Relaxed crystal structures

GeTe (Pnma), relaxed in r2SCAN+D4:
{"group": "Pnma", "cell": {"a": 11.833, "b": 4.122, "c": 4.707}, "sites": [["Ge", "4c", 0.1294, 0.25, 0.0967], ["Te", "4c", 0.3568, 0.25, 0.9884]]}

SiTe (Pnma), relaxed in r2SCAN+D4:
{"group": "Pnma", "cell": {"a": 11.581, "b": 3.987, "c": 4.656}, "sites": [["Si", "4c", 0.1314, 0.25, 0.071], ["Te", "4c", 0.3565, 0.25, 0.9554]]}

SiS (Pnma), relaxed in r2SCAN+D4:
{"group": "Pnma", "cell": {"a": 10.132, "b": 3.295, "c": 4.628}, "sites": [["Si", "4c", 0.1214, 0.25, 0.0699], ["S", "4c", 0.3437, 0.25, 0.8965]]}
